Relaxed structures from a DFT study of gaseous Sn(OH)3; name: trihydroxotin

They can include metastable forms and fragments. An ion may have rearranged or come apart. Learned potentials proposed many of the starting structures.

The neutral form of Sn(OH)3 (3 H, 3 O and 1 Sn atoms, doublet), relaxed in ωB97X-D3(BJ):
7
pbc="F F F"
Sn 0.415 -0.605 -0.164
O 0.432 0.744 -1.597
H 1.091 1.433 -1.457
O 1.031 0.321 1.46
H 0.537 0.069 2.247
O -1.48 -1.039 0.147
H -2.026 -0.923 -0.638

The cation of Sn(OH)3 (3 H, 3 O and 1 Sn atoms, charge +1, singlet), relaxed in ωB97X-D3(BJ):
7
pbc="F F F"
Sn -0.002 0.002 0
O 0.558 0.831 -1.598
H 1.38 1.343 -1.565
O 1.013 0.212 1.575
H 0.689 -0.231 2.373
O -1.577 -1.034 0.024
H -2.061 -1.123 -0.81

The anion of Sn(OH)3 (3 H, 3 O and 1 Sn atoms, charge -1, singlet), relaxed in ωB97X-D3(BJ):
7
pbc="F F F"
Sn 0.636 -1.071 -0.235
O 0.548 0.52 -1.55
H 0.727 1.297 -1.01
O 1.034 0.169 1.369
H 0.17 0.369 1.746
O -1.399 -1.006 0.112
H -1.717 -0.279 -0.433
